Relaxed point defects in MgCdSi2As4 (I-4)

Each is one defect in a periodic cell, named by the atoms that it adds and removes. Nearby atoms may have rearranged, and its site needn't be the most stable one. Unless it was free, the lattice is the bulk crystal's, which may come from another functional.

One interstitial As atom (As25Cd6Mg6Si12, charge -2, atomic moments summing to 0.4 μB), loosely relaxed in r2SCAN:
49
Lattice="-8.8696 2.9565 -5.4112 -2.9565 8.8696 5.4112 2.9565 8.8696 -5.4112" pbc="T T T"
Cd -5.76 8.633 -8.212
Si -2.949 11.77 -8.128
As -7.327 7.033 -6.78
As -4.428 10.515 -6.804
As -7.442 13.308 -6.564
Mg -2.95 8.828 -5.488
Si -5.932 11.822 -5.504
Si -5.906 5.797 -5.41
Mg -2.915 14.79 -5.358
Mg -8.927 14.989 -5.228
As -7.206 10.303 -4.222
As -1.264 10.369 -4.174
As -7.21 4.255 -4.135
As -4.674 7.394 -4.136
As -4.665 13.316 -4.142
As -6.946 16.203 -4.145
As 1.039 7.463 -3.17
Cd -3.07 11.754 -2.852
Cd -8.894 5.911 -2.827
Si -5.943 8.877 -2.799
Cd -8.841 11.87 -2.849
Si -5.807 14.765 -2.72
Cd -3.096 6.036 -2.531
Si -0.18 9.227 -2.457
Cd -2.972 17.634 -2.541
As -1.025 13.176 -1.909
As -7.302 7.571 -1.398
As -10.212 10.127 -1.405
As -7.334 13.502 -1.39
As -4.496 4.165 -1.283
As -4.569 10.193 -1.342
As -1.643 7.85 -1.239
As -4.45 15.918 -1.201
As -1.404 1.498 -1.127
Mg 0.196 6.139 -0.616
Si -8.721 8.884 -0.055
Si -2.881 2.964 -0.032
As -1.166 14.659 -0.048
Si -3.142 8.966 0.083
Mg -5.91 11.916 0.072
Mg -0.204 17.214 0.213
Si -3.28 15.051 0.724
As -1.39 4.553 0.927
As -1.788 10.439 1.319
As -4.192 7.35 1.414
As -7.505 10.342 1.381
As -4.368 13.224 1.699
Si -2.632 5.859 2.438
Si -3.009 11.689 2.853

One interstitial Mg atom (As24Cd6Mg7Si12, charge +2), loosely relaxed in r2SCAN:
49
Lattice="-8.8696 2.9565 -5.4112 -2.9565 8.8696 5.4112 2.9565 8.8696 -5.4112" pbc="T T T"
Cd -5.913 8.862 -8.14
Si -3.032 11.833 -8.122
Cd -5.924 14.769 -8.087
As -7.399 7.191 -6.723
As -4.439 10.565 -6.745
As -7.419 13.076 -6.721
Si -5.916 5.906 -5.428
Mg -8.854 8.86 -5.369
Mg -2.981 8.887 -5.41
Si -5.916 11.829 -5.416
Mg -8.859 14.804 -5.411
Mg -2.993 14.851 -5.356
Si -0.001 11.821 -5.264
Mg -8.84 20.598 -5.339
As -7.188 4.433 -4.092
As -4.657 7.393 -4.11
As 1.214 7.391 -4.056
As -7.138 10.319 -4.086
As -4.656 13.322 -4.087
As -7.146 16.276 -4.115
As -1.276 10.297 -4.045
Mg -2.957 2.951 -2.842
Cd -8.867 11.813 -2.763
Si -5.922 14.796 -2.762
Cd -2.934 6.028 -2.69
Si -5.893 8.849 -2.748
Si -0.006 8.863 -2.676
Cd -2.951 11.851 -2.708
Si -0.01 14.792 -2.675
Cd -2.97 17.642 -2.696
As -7.346 7.617 -1.362
As -4.401 10.057 -1.387
As -7.419 13.578 -1.419
As -4.48 4.216 -1.252
As -1.421 7.613 -1.269
As -10.342 10.137 -1.342
As -1.472 13.542 -1.31
As -4.51 16.031 -1.318
As -1.421 1.693 -1.249
Mg -5.909 11.829 -0.372
Si -8.855 8.845 -0.07
Si -2.947 8.864 0.011
Si -2.972 14.821 -0.036
As -4.191 7.369 1.34
As -7.621 10.41 1.282
As -1.686 10.368 1.312
As -4.209 13.245 1.294
As -1.698 4.477 1.386
Si -2.879 11.818 2.713

One interstitial Mg atom (As24Cd6Mg7Si12, charge +1, atomic moments summing to 0.4 μB), relaxed in r2SCAN:
49
Lattice="-8.8696 2.9565 -5.4112 -2.9565 8.8696 5.4112 2.9565 8.8696 -5.4112" pbc="T T T"
Cd -5.913 8.863 -8.144
Si -2.987 11.854 -8.113
Cd -5.933 14.747 -8.101
As -4.425 10.575 -6.756
As -7.403 7.174 -6.748
As -7.425 13.072 -6.707
Si -5.94 17.683 -5.478
Si -5.91 5.908 -5.44
Mg -8.852 8.848 -5.397
Mg -2.965 8.884 -5.427
Si -5.913 11.821 -5.416
Si 0 11.81 -5.251
Mg -3.017 14.862 -5.338
Mg -8.79 20.61 -5.335
As -7.161 4.443 -4.079
As -4.652 7.395 -4.117
As 1.26 7.439 -4.067
As -7.144 10.306 -4.092
As -4.673 13.323 -4.079
As -7.187 16.235 -4.119
As -1.276 10.293 -4.022
Mg -2.952 2.954 -2.777
Cd -8.872 11.802 -2.753
Si -5.934 14.802 -2.751
Cd -2.955 5.99 -2.694
Si -5.903 8.834 -2.741
Si 0.008 8.856 -2.679
Cd -2.956 11.866 -2.704
Si -0.02 14.793 -2.708
Cd -2.941 17.698 -2.723
As -7.371 7.598 -1.364
As -10.359 10.115 -1.353
As -4.418 10.066 -1.391
As -7.403 13.556 -1.403
As -4.481 16.059 -1.361
As -1.429 7.602 -1.293
As -1.471 13.568 -1.334
As -1.392 1.675 -1.184
As -4.497 4.235 -1.182
Mg -5.895 11.828 -0.28
Si -2.951 8.865 -0.011
Mg -0.029 11.844 -0.017
Si -2.936 14.872 -0.043
As -4.2 7.379 1.314
As -7.62 10.426 1.251
As -1.703 10.358 1.317
As -4.207 13.248 1.271
As -1.686 4.475 1.377
Si -2.922 11.799 2.71

One interstitial Cd atom (As24Cd7Mg6Si12, charge +2), relaxed in r2SCAN:
49
Lattice="-8.8696 2.9565 -5.4112 -2.9565 8.8696 5.4112 2.9565 8.8696 -5.4112" pbc="T T T"
Mg -5.92 11.816 -10.795
Cd -5.622 9.114 -7.955
As -7.235 12.935 -6.897
As -7.448 7.155 -6.723
As -4.223 10.662 -6.562
Si -5.907 5.894 -5.41
Si -5.883 11.81 -5.354
Si -0.019 11.833 -5.377
Mg -2.917 8.823 -5.282
As -7.205 16.177 -4.19
As -7.168 4.409 -4.085
As 1.21 7.345 -4.131
As -4.7 7.409 -4.066
As -7.173 10.322 -4.078
As -4.662 13.358 -4.075
As -1.216 10.316 -4.025
Si -5.869 3.01 -2.698
Cd -8.807 5.979 -2.744
Cd -2.981 5.953 -2.684
Si 0.011 8.812 -2.708
Si -5.944 8.865 -2.698
Cd -8.869 11.837 -2.722
Cd -3.032 11.757 -2.739
Si -5.975 14.76 -2.723
As -1.54 13.547 -1.394
As -4.547 16.084 -1.391
As -1.527 1.651 -1.268
As -4.427 4.24 -1.299
As -7.382 7.635 -1.297
As -1.463 7.627 -1.317
As -4.493 10.114 -1.318
As -10.388 10.153 -1.339
As -7.391 13.52 -1.329
Mg 0.101 11.59 -0.37
Si -3.109 14.802 -0.082
Mg -5.912 5.935 -0.002
Mg -0.03 5.943 0.019
Si -8.902 8.903 -0.03
Si -2.976 8.882 -0.026
Mg -5.975 11.787 -0.008
As -4.21 7.391 1.326
As -7.662 10.358 1.348
As -1.721 10.394 1.338
As -4.298 13.269 1.33
As -1.708 4.457 1.352
Cd -1.143 13.303 1.353
Si -2.948 5.946 2.685
Cd -5.933 8.873 2.67
Si -3.075 11.769 2.761

One interstitial Cd atom (As24Cd7Mg6Si12, charge +1, atomic moments summing to 0.4 μB), relaxed in r2SCAN:
49
Lattice="-8.8696 2.9565 -5.4112 -2.9565 8.8696 5.4112 2.9565 8.8696 -5.4112" pbc="T T T"
Mg -5.924 11.799 -10.794
Cd -5.663 9.079 -7.867
As -7.243 12.955 -6.882
As -7.458 7.143 -6.662
As -4.215 10.658 -6.539
Si -5.916 5.892 -5.384
Si -5.883 11.824 -5.36
Si -0.014 11.814 -5.39
Mg -2.901 8.823 -5.269
As -7.207 16.2 -4.163
As -7.169 4.392 -4.071
As 1.239 7.349 -4.08
As -4.694 7.41 -4.054
As -7.173 10.339 -4.073
As -4.68 13.372 -4.07
As -1.218 10.329 -4.007
Cd -8.819 5.984 -2.769
Cd -3.038 11.781 -2.753
Si -5.872 2.983 -2.698
Cd -2.968 5.935 -2.696
Si 0.017 8.821 -2.71
Si -5.946 8.871 -2.7
Cd -8.891 11.842 -2.715
Si -5.971 14.79 -2.719
As -10.406 10.131 -1.359
As -1.522 13.533 -1.431
As -4.53 16.09 -1.37
As -1.513 1.64 -1.28
As -4.423 4.225 -1.313
As -7.389 7.633 -1.308
As -1.464 7.629 -1.328
As -4.488 10.12 -1.327
As -7.395 13.537 -1.328
Mg 0.072 11.62 -0.371
Si -3.054 14.796 -0.072
Mg -5.922 5.915 -0.012
Mg -0.025 5.956 0.023
Si -8.911 8.895 -0.032
Si -2.984 8.872 -0.027
Mg -5.962 11.809 -0.017
As -1.712 4.463 1.318
As -4.235 7.384 1.301
As -7.654 10.363 1.321
As -1.704 10.382 1.287
As -4.272 13.271 1.322
Cd -1.15 13.303 1.372
Si -2.981 5.926 2.648
Cd -5.942 8.877 2.664
Si -3.04 11.77 2.739

One interstitial Si atom (As24Cd6Mg6Si13, charge +4), relaxed in r2SCAN:
49
Lattice="-8.8696 2.9565 -5.4112 -2.9565 8.8696 5.4112 2.9565 8.8696 -5.4112" pbc="T T T"
Cd -5.845 8.929 -8.074
As -7.356 7.188 -6.753
As -4.393 10.642 -6.711
As -7.399 13.144 -6.706
Mg -2.927 8.938 -5.456
Mg -8.823 2.984 -5.36
Si -5.919 5.935 -5.395
Mg -8.849 8.845 -5.423
Si -5.902 11.874 -5.422
Mg -8.682 14.758 -5.192
As -4.644 7.499 -4.165
As -7.131 4.44 -4.064
As -1.217 10.327 -4.082
As -7.18 10.37 -4.146
As -4.674 13.38 -4.075
As 1.321 7.497 -3.976
As -7.078 16.325 -4.019
Cd -2.934 11.865 -2.962
Si -5.957 8.903 -2.831
Si -5.906 2.969 -2.711
Cd -8.796 5.922 -2.671
Si 0.02 8.934 -2.66
Si -5.859 14.843 -2.677
Cd -3.148 6.037 -2.633
Cd -8.746 11.752 -2.59
As -4.405 4.175 -1.352
As -1.413 7.573 -1.364
As -7.374 13.608 -1.351
As -1.468 1.651 -1.289
As -7.287 7.694 -1.33
As -10.422 10.096 -1.318
As -4.412 16.084 -1.3
As -4.482 10.075 -1.165
As -1.381 13.559 -1.106
Si -2.923 11.796 -0.228
Mg -5.918 5.86 -0.084
Si -2.926 2.955 0.007
Si -2.989 8.631 0.014
Si -8.829 8.9 -0.021
Mg -6.087 11.892 0.071
Si -2.899 14.984 0.063
As -1.627 4.401 1.318
As -1.831 10.331 1.316
As -4.083 13.249 1.274
As -4.272 7.237 1.374
As -7.627 10.358 1.367
Si -2.869 5.837 2.629
Cd -5.892 8.878 2.674
Si -2.963 11.811 2.875

One interstitial Si atom (As24Cd6Mg6Si13, charge +3, atomic moments summing to 0.5 μB), relaxed in r2SCAN:
49
Lattice="-8.8696 2.9565 -5.4112 -2.9565 8.8696 5.4112 2.9565 8.8696 -5.4112" pbc="T T T"
Cd -5.864 8.917 -8.096
As -7.341 7.196 -6.719
As -4.395 10.611 -6.721
As -7.403 13.106 -6.724
Mg -8.83 2.987 -5.372
Si -5.902 5.924 -5.38
Mg -8.846 8.855 -5.405
Mg -2.936 8.909 -5.443
Si -5.9 11.854 -5.428
Mg -8.727 14.777 -5.298
As -7.137 4.435 -4.06
As -4.648 7.48 -4.119
As -1.215 10.314 -4.1
As -7.165 10.359 -4.118
As -4.678 13.374 -4.097
As 1.311 7.466 -4.027
As -7.115 16.294 -4.038
Cd -2.938 11.853 -2.954
Si -5.974 8.87 -2.778
Si -5.91 2.963 -2.706
Cd -8.838 5.914 -2.69
Si 0.023 8.902 -2.691
Si -5.873 14.828 -2.694
Cd -3.115 6.005 -2.613
Cd -8.716 11.762 -2.556
As -1.406 7.579 -1.357
As -1.471 1.678 -1.28
As -4.441 4.183 -1.321
As -7.344 7.651 -1.328
As -10.385 10.127 -1.308
As -4.42 10.108 -1.282
As -7.33 13.595 -1.307
As -4.42 16.079 -1.325
As -1.428 13.54 -1.25
Si -2.941 11.814 -0.122
Si -2.939 2.97 0.015
Mg -5.915 5.899 -0.047
Si -2.957 8.712 -0.009
Si -8.846 8.887 -0.01
Si -2.904 14.931 0.012
Mg -6.011 11.849 0.06
As -1.655 4.435 1.326
As -4.24 7.309 1.353
As -1.757 10.321 1.388
As -7.624 10.364 1.354
As -4.129 13.319 1.376
Si -2.871 5.909 2.646
Cd -5.891 8.896 2.68
Si -2.944 11.827 2.884

As in place of one Mg atom (As25Cd6Mg5Si12, charge +3), relaxed in r2SCAN:
48
Lattice="-8.8696 2.9565 -5.4112 -2.9565 8.8696 5.4112 2.9565 8.8696 -5.4112" pbc="T T T"
Si -2.977 11.72 -8.079
Cd -6.017 14.831 -8.07
Cd -5.822 8.825 -8.045
As -7.427 7.154 -6.742
As -7.395 13.086 -6.699
As -4.41 10.529 -6.649
Si -5.931 5.882 -5.489
Si -5.912 11.828 -5.385
Mg -3.009 8.774 -5.306
Si -0.035 11.813 -5.331
Si -5.926 17.762 -5.335
As -7.185 10.317 -4.099
As -1.272 10.297 -4.069
As -4.641 13.337 -4.097
As -7.169 16.232 -4.076
As -7.257 4.394 -4.045
As -4.779 7.299 -4.002
As 1.348 7.398 -4.047
Cd -8.807 11.919 -2.78
Cd -2.992 17.644 -2.759
Cd -2.939 5.927 -2.705
Si -5.961 8.886 -2.703
Si 0.038 8.937 -2.7
Cd -2.982 11.828 -2.723
Si -5.893 14.784 -2.722
As -1.457 1.637 -1.352
As -4.409 4.159 -1.373
As -1.419 7.611 -1.379
As -4.462 10.121 -1.35
As -10.368 10.213 -1.373
As -1.444 13.526 -1.371
As -7.456 7.678 -1.34
As -7.335 13.523 -1.329
As -4.473 16.04 -1.298
Mg -5.933 5.908 -0.075
Si -2.932 8.886 -0.071
Si -2.92 14.777 -0.081
Mg -0.002 5.92 -0.025
Mg -5.851 11.863 0
Mg 0.012 11.858 -0.023
As -0.002 17.73 -0.008
As -4.221 7.391 1.23
As -1.711 4.499 1.316
As -7.583 10.396 1.329
As -1.674 10.366 1.263
As -4.147 13.332 1.362
Si -3.043 5.944 2.645
Si -2.873 11.799 2.655

As in place of one Mg atom (As25Cd6Mg5Si12, charge +1), relaxed in r2SCAN:
48
Lattice="-8.8696 2.9565 -5.4112 -2.9565 8.8696 5.4112 2.9565 8.8696 -5.4112" pbc="T T T"
Cd -5.814 8.837 -8.079
Si -3.001 11.754 -8.138
Cd -6.021 14.801 -8.118
As -7.416 7.163 -6.771
As -4.406 10.556 -6.683
As -7.417 13.091 -6.691
Si -5.965 5.866 -5.471
Mg -2.972 8.821 -5.36
Si -5.917 11.822 -5.385
Mg -8.887 14.791 -5.371
Mg -2.96 14.779 -5.363
Si -5.833 17.656 -5.389
As -7.293 4.356 -4.093
As -4.729 7.343 -4.095
As -7.179 10.304 -4.09
As -1.26 10.346 -4.102
As -7.133 16.204 -4.073
As 1.343 7.425 -4.036
As -4.655 13.304 -4.047
Cd -2.956 5.928 -2.735
Si -5.928 8.84 -2.721
Si 0.025 8.939 -2.725
Cd -8.844 11.841 -2.727
Cd -2.953 11.813 -2.679
Si -5.899 14.763 -2.686
As -4.539 4.265 -1.404
As -7.353 7.543 -1.358
As -1.438 7.628 -1.382
As -1.553 1.833 -1.328
As -10.237 10.046 -1.315
As -4.463 10.093 -1.333
As -7.36 13.506 -1.313
As -1.426 13.538 -1.334
As -4.445 16.056 -1.327
Si -3.057 3.054 -0.017
Mg -0.001 5.922 -0.043
Si -2.944 8.862 -0.02
Mg -5.875 11.831 0.008
Si -2.908 14.818 -0.05
As -1.728 4.498 1.29
As -4.189 7.388 1.346
As -7.599 10.361 1.315
As -1.717 10.359 1.343
As -4.166 13.34 1.308
Si -2.942 5.931 2.707
Cd -5.9 8.893 2.714
Si -2.967 11.845 2.679
As -2.959 8.835 5.248

As in place of one Mg atom (As25Cd6Mg5Si12, charge +2, atomic moments summing to 0.5 μB), relaxed in r2SCAN:
48
Lattice="-8.8696 2.9565 -5.4112 -2.9565 8.8696 5.4112 2.9565 8.8696 -5.4112" pbc="T T T"
Cd -5.821 8.833 -8.061
Si -2.99 11.742 -8.104
Cd -6.018 14.815 -8.087
As -7.421 7.159 -6.755
As -4.409 10.543 -6.666
As -7.408 13.09 -6.691
Si -5.946 5.878 -5.474
Si -5.914 11.825 -5.384
Si -0.062 11.87 -5.376
Mg -8.874 14.799 -5.394
Mg -2.975 14.773 -5.427
Si -5.883 17.708 -5.356
Mg -2.985 8.806 -5.338
As -7.269 4.381 -4.059
As -4.746 7.333 -4.056
As -7.18 10.31 -4.093
As -1.263 10.324 -4.083
As -4.649 13.317 -4.067
As -7.153 16.216 -4.069
As 1.347 7.414 -4.041
Cd -8.82 11.883 -2.754
Cd -2.952 5.928 -2.726
Si -5.942 8.862 -2.712
Si 0.032 8.939 -2.71
Cd -2.969 11.816 -2.693
Si -5.894 14.772 -2.7
Cd -2.977 17.69 -2.741
As -1.527 1.745 -1.371
As -4.47 4.212 -1.387
As -1.43 7.618 -1.385
As -10.295 10.118 -1.359
As -7.407 7.615 -1.347
As -4.463 10.103 -1.338
As -7.349 13.518 -1.318
As -1.434 13.528 -1.349
As -4.458 16.044 -1.308
Si -2.911 14.796 -0.061
Mg 0.001 5.926 -0.038
Si -2.937 8.869 -0.046
Mg -5.865 11.846 0.001
As -1.709 4.498 1.303
As -4.207 7.381 1.283
As -7.596 10.383 1.323
As -1.697 10.356 1.306
As -4.161 13.335 1.332
Si -2.996 5.931 2.673
Si -2.917 11.826 2.661
As -2.956 8.857 5.327

As in place of one Cd atom (As25Cd5Mg6Si12, charge +3), relaxed in r2SCAN:
48
Lattice="-8.8696 2.9565 -5.4112 -2.9565 8.8696 5.4112 2.9565 8.8696 -5.4112" pbc="T T T"
Cd -5.92 8.9 -8.116
As -5.904 14.777 -8.097
Si -2.937 11.825 -8.018
As -7.415 7.173 -6.776
As -7.397 13.148 -6.759
As -4.421 10.579 -6.717
Mg -8.819 8.883 -5.477
Si -5.929 5.975 -5.43
Mg -2.957 8.856 -5.437
Si 0.026 11.742 -5.431
Si -5.865 11.848 -5.397
Mg -2.932 14.714 -5.35
Si -5.984 17.728 -5.37
As -4.643 7.399 -4.089
As 1.266 7.399 -4.111
As -1.285 10.332 -4.094
As -7.199 10.359 -4.126
As -7.202 16.234 -4.05
As -7.207 4.437 -4.043
As -4.687 13.338 -4.028
Si -5.928 8.865 -2.82
Si 0.012 8.879 -2.811
Cd -2.888 5.939 -2.724
Cd -8.874 11.842 -2.717
Cd -3.022 11.785 -2.69
Si -5.963 14.788 -2.675
Si 0.012 14.758 -2.629
As -1.427 1.678 -1.379
As -4.465 16.039 -1.352
As -4.38 4.239 -1.302
As -7.397 7.562 -1.349
As -1.386 7.681 -1.328
As -4.564 10.03 -1.283
As -10.341 10.125 -1.325
As -7.413 13.509 -1.296
As -1.498 13.512 -1.344
Si -2.941 8.858 -0.018
Mg -5.917 11.849 0.009
Mg -0.052 11.896 0.034
Si -2.971 14.79 -0.025
Mg -0.037 17.705 -0.036
As -4.127 7.296 1.306
As -7.656 10.415 1.318
As -1.7 10.352 1.311
As -4.202 13.286 1.304
As -1.614 4.402 1.364
Cd -5.909 8.844 2.685
Si -2.942 11.83 2.658

Mg in place of one As atom (As23Cd6Mg7Si12, charge +1), loosely relaxed in r2SCAN:
48
Lattice="-8.8696 2.9565 -5.4112 -2.9565 8.8696 5.4112 2.9565 8.8696 -5.4112" pbc="T T T"
Cd -5.996 8.721 -8.216
Cd -6.026 14.687 -8.163
Si -3.042 11.739 -8.137
As -4.509 10.42 -6.876
As -7.454 7.155 -6.673
As -7.498 13.012 -6.722
Si -5.785 11.851 -5.518
Si -5.923 5.862 -5.419
Mg -8.882 8.903 -5.362
Mg 2.87 8.853 -5.408
Si -0.075 11.845 -5.37
Si -6 17.745 -5.381
Mg -3.121 8.906 -5.315
Mg -4.256 13.899 -4.828
As -7.206 4.361 -4.106
As -1.308 10.294 -4.084
As -7.142 10.408 -4.131
As -7.143 16.168 -4.094
As -4.723 7.335 -3.959
As 1.201 7.393 -4.033
Cd -2.902 5.72 -2.682
Si -0.081 8.831 -2.685
Si -6.045 8.878 -2.742
Cd -8.842 11.851 -2.689
Si -5.703 14.808 -2.727
Si -0.049 14.799 -2.724
Cd -3.07 17.749 -2.631
Cd -2.823 11.693 -2.492
As -10.403 10.142 -1.353
As -7.316 13.59 -1.392
As -1.546 1.728 -1.308
As -7.496 7.554 -1.311
As -1.558 7.595 -1.278
As -4.554 10.1 -1.304
As -1.527 13.602 -1.309
As -4.554 16.154 -1.169
As -4.72 4.166 -1.146
Mg -4.981 6.787 -1.044
Mg -6.005 11.849 -0.03
Mg -0.013 11.839 -0.02
Si -3.04 14.855 0.031
Si -2.982 8.927 0.081
As -1.76 4.471 1.336
As -7.634 10.363 1.311
As -4.22 13.215 1.295
As -4.289 7.421 1.367
As -1.706 10.413 1.377
Si -2.991 11.822 2.76

Mg in place of one As atom (As23Cd6Mg7Si12, charge +3), relaxed in r2SCAN:
48
Lattice="-8.8696 2.9565 -5.4112 -2.9565 8.8696 5.4112 2.9565 8.8696 -5.4112" pbc="T T T"
Cd -5.939 8.81 -8.204
As -4.356 10.482 -6.878
As -7.34 13.079 -6.806
As -7.383 7.19 -6.736
Si -5.839 11.728 -5.597
Si -5.959 5.945 -5.362
Mg -3 8.884 -5.378
As -7.154 10.298 -4.174
As -1.176 10.262 -4.177
As -7.103 16.208 -4.181
As -7.158 4.382 -4.111
As -4.636 7.379 -4.06
As 1.297 7.417 -4.119
Mg -5.583 12.301 -3.036
Cd -8.849 5.939 -2.791
Si -5.934 8.831 -2.75
Cd -8.893 11.847 -2.791
Si -5.888 2.949 -2.746
Si 0.046 8.844 -2.721
Cd -2.966 5.899 -2.641
Cd -2.614 11.697 -2.612
Si -5.964 15.038 -2.555
As -1.487 7.688 -1.358
As -10.342 10.162 -1.373
As -4.535 10.224 -1.402
As -1.432 13.628 -1.377
As -1.422 1.749 -1.34
As -4.493 4.184 -1.295
As -7.391 7.608 -1.34
As -7.352 13.576 -1.35
As -4.382 16.126 -1.296
Mg -0.083 5.927 -0.064
Mg -5.807 6.009 -0.067
Mg 0.03 11.83 -0.1
Si -2.928 2.975 -0.026
Si -8.848 8.927 -0.045
Si -2.928 8.981 -0.038
Si -2.948 14.795 0.029
Mg -5.929 11.889 0.143
As -1.712 4.472 1.31
As -4.197 7.473 1.294
As -7.596 10.367 1.32
As -1.673 10.457 1.284
As -4.192 13.326 1.365
Si -2.924 5.985 2.629
Cd -5.868 8.95 2.7
Si -2.933 11.862 2.702
Mg -2.951 8.882 5.361

Mg in place of one As atom (As23Cd6Mg7Si12, charge +5), loosely relaxed in r2SCAN:
48
Lattice="-8.8696 2.9565 -5.4112 -2.9565 8.8696 5.4112 2.9565 8.8696 -5.4112" pbc="T T T"
Cd -5.924 8.767 -8.191
As -7.347 13.066 -6.854
As -4.288 10.464 -6.801
As -7.392 7.219 -6.704
Si -6.124 11.378 -5.881
Si -6.016 5.951 -5.32
Mg -2.966 8.76 -5.343
As -1.143 10.217 -4.221
As -7.082 16.207 -4.179
As -7.198 4.346 -4.13
As 1.344 7.37 -4.133
As -7.194 10.36 -4.077
As -4.65 7.343 -4.026
Mg -5.728 12.229 -2.903
Si -5.892 2.98 -2.753
Cd -8.806 5.947 -2.793
Si 0.054 8.794 -2.79
Si -5.917 8.81 -2.732
Cd -9.018 11.969 -2.721
Cd -2.971 5.887 -2.593
Cd -2.551 11.624 -2.602
Si -6.017 15.131 -2.453
As -1.397 1.775 -1.358
As -1.476 7.713 -1.375
As -10.333 10.149 -1.378
As -4.536 10.248 -1.409
As -1.438 13.63 -1.438
As -4.279 16.124 -1.369
As -4.512 4.173 -1.26
As -7.39 7.616 -1.329
As -7.344 13.598 -1.292
Mg -0.147 5.923 -0.069
Mg -5.669 6.138 -0.129
Mg 0.044 11.885 -0.133
Si -2.915 2.963 -0.047
Si -8.836 8.946 -0.038
Si -2.886 9.028 -0.038
Si -2.925 14.765 0.018
Mg -5.905 11.906 0.209
As -1.663 10.551 1.248
As -1.717 4.433 1.334
As -4.125 7.538 1.305
As -7.609 10.391 1.326
As -4.192 13.368 1.387
Si -2.903 5.994 2.611
Cd -5.828 9.023 2.648
Si -2.928 11.911 2.701
Mg -2.98 8.859 5.308

Mg in place of one As atom (As23Cd6Mg7Si12, charge -1), loosely relaxed in r2SCAN:
48
Lattice="-8.8696 2.9565 -5.4112 -2.9565 8.8696 5.4112 2.9565 8.8696 -5.4112" pbc="T T T"
Cd -5.9 8.685 -8.278
Cd -5.996 14.802 -8.044
As -4.413 10.405 -6.94
As -7.478 7.209 -6.734
As -7.438 12.991 -6.734
Si -5.81 11.735 -5.605
Mg -8.812 14.725 -5.409
Si -6.048 5.93 -5.346
Mg -3.02 8.932 -5.339
Mg -3.079 14.478 -5.121
As -4.717 7.407 -4.076
As 1.282 7.41 -4.05
As -7.158 10.277 -4.129
As -1.241 10.338 -4.077
As -7.047 16.115 -4.133
As -7.255 4.405 -4.025
Mg -5.026 12.491 -3.339
Cd -2.367 12.531 -3.161
Si -5.923 2.906 -2.766
Cd -8.745 11.917 -2.761
Cd -3.007 5.898 -2.735
Si -5.957 8.823 -2.678
Si -0.005 8.867 -2.741
Si -5.831 14.784 -2.558
As -4.465 10.278 -1.545
As -1.447 1.707 -1.362
As -4.501 4.191 -1.363
As -1.529 7.661 -1.379
As -10.235 10.198 -1.389
As -7.336 7.51 -1.218
As -7.442 13.656 -1.247
As -4.448 16.154 -1.219
As -1.235 13.722 -1.129
Si -3.008 8.995 -0.102
Si -2.967 2.939 -0.047
Mg -0.094 5.96 -0.015
Si -8.853 8.839 -0.013
Mg -5.95 11.869 -0.04
Si -2.942 14.86 0.02
As -4.242 7.4 1.215
As -1.74 4.474 1.333
As -7.588 10.367 1.272
As -1.715 10.393 1.31
As -4.209 13.308 1.287
Si -2.909 6.05 2.681
Cd -5.909 8.866 2.675
Si -2.972 11.853 2.675
Mg -2.945 8.847 5.38

Mg in place of one As atom (As23Cd6Mg7Si12, charge -3), loosely relaxed in r2SCAN:
48
Lattice="-8.8696 2.9565 -5.4112 -2.9565 8.8696 5.4112 2.9565 8.8696 -5.4112" pbc="T T T"
Cd -5.991 8.889 -8.109
Si -2.923 11.752 -8.135
Cd -6.013 14.703 -8.074
As -4.368 10.483 -6.787
As -7.458 7.148 -6.717
As -7.356 12.836 -6.665
Si -0.001 11.768 -5.407
Si -5.879 17.653 -5.361
Mg -8.835 20.619 -5.4
Si -5.98 5.899 -5.345
Mg -2.951 8.954 -5.265
Mg -2.755 14.613 -5.218
Si -5.49 11.79 -5.13
Mg -5.644 14.349 -5.121
As -4.721 7.428 -4.057
As 1.216 7.446 -4.073
As -7.121 10.312 -4.11
As -7.201 4.363 -4.029
As -1.391 10.542 -3.964
As -7.163 16.198 -4.006
Cd -3.714 12.653 -3.331
Cd -2.955 5.93 -2.774
Si -0.101 8.984 -2.796
Si -5.945 8.891 -2.663
Cd -8.795 11.822 -2.718
Si 0.004 14.743 -2.698
Cd -2.986 17.645 -2.664
Si -5.732 14.628 -2.525
As -4.339 10.221 -1.52
As -1.615 13.477 -1.49
As -4.38 4.162 -1.408
As -1.471 7.639 -1.394
As -1.432 1.638 -1.323
As -10.304 10.048 -1.317
As -7.284 7.476 -1.215
As -7.417 13.57 -1.231
As -4.477 16.078 -1.129
Mg -0.012 11.799 -0.174
Si -2.961 8.92 -0.064
Mg -5.859 11.797 -0.109
Mg -0.004 5.977 -0.02
Si -2.888 14.769 0.017
As -1.672 4.45 1.305
As -4.122 7.415 1.337
As -7.542 10.334 1.29
As -1.65 10.369 1.311
As -4.19 13.253 1.315
Si -2.956 11.787 2.687

Mg in place of one As atom (As23Cd6Mg7Si12, charge +2, atomic moments summing to 0.5 μB), relaxed in r2SCAN:
48
Lattice="-8.8696 2.9565 -5.4112 -2.9565 8.8696 5.4112 2.9565 8.8696 -5.4112" pbc="T T T"
Cd -6.014 8.762 -8.183
Cd -6.007 14.705 -8.188
Si -3.03 11.772 -8.139
As -4.478 10.455 -6.845
As -7.447 7.157 -6.678
As -7.473 13.034 -6.733
Si -5.848 11.813 -5.496
Si -5.928 5.873 -5.413
Mg 2.873 8.863 -5.423
Si -0.074 11.843 -5.365
Si -5.979 17.77 -5.388
Mg -3.095 8.882 -5.324
Mg -4.218 13.919 -4.869
As -7.204 4.366 -4.116
As 1.206 7.4 -4.057
As -1.297 10.276 -4.088
As -7.166 10.398 -4.107
As -7.152 16.198 -4.103
As -4.712 7.331 -3.96
Cd -2.892 5.721 -2.674
Si -0.068 8.819 -2.675
Si -6.029 8.877 -2.739
Cd -8.888 11.844 -2.69
Si -5.824 14.832 -2.701
Si -0.049 14.79 -2.723
Cd -3.052 17.763 -2.642
Cd -2.807 11.653 -2.482
As -7.347 13.555 -1.385
As -1.546 1.737 -1.305
As -7.493 7.557 -1.316
As -1.551 7.599 -1.271
As -10.414 10.134 -1.345
As -4.554 10.095 -1.298
As -1.529 13.584 -1.323
As -4.528 16.111 -1.224
As -4.717 4.177 -1.137
Mg -4.968 6.8 -1.045
Mg -0.026 5.936 0.045
Mg -5.994 11.842 -0.022
Mg -0.023 11.836 -0.022
Si -3.03 14.824 0.037
Si -2.981 8.921 0.084
As -1.762 4.467 1.336
As -7.629 10.374 1.324
As -4.222 13.212 1.303
As -4.288 7.412 1.373
As -1.71 10.414 1.37
Si -2.991 11.82 2.759
